Relaxed crystal structures

La3N2 (P-3m1), relaxed in r2SCAN+D4:
{"group": "P-3m1", "cell": {"a": 3.72, "c": 9.629}, "sites": [["La", "1a", 0, 0, 0], ["La", "2d", "1/3", "2/3", 0.3013], ["N", "2d", "1/3", "2/3", 0.8283]]}
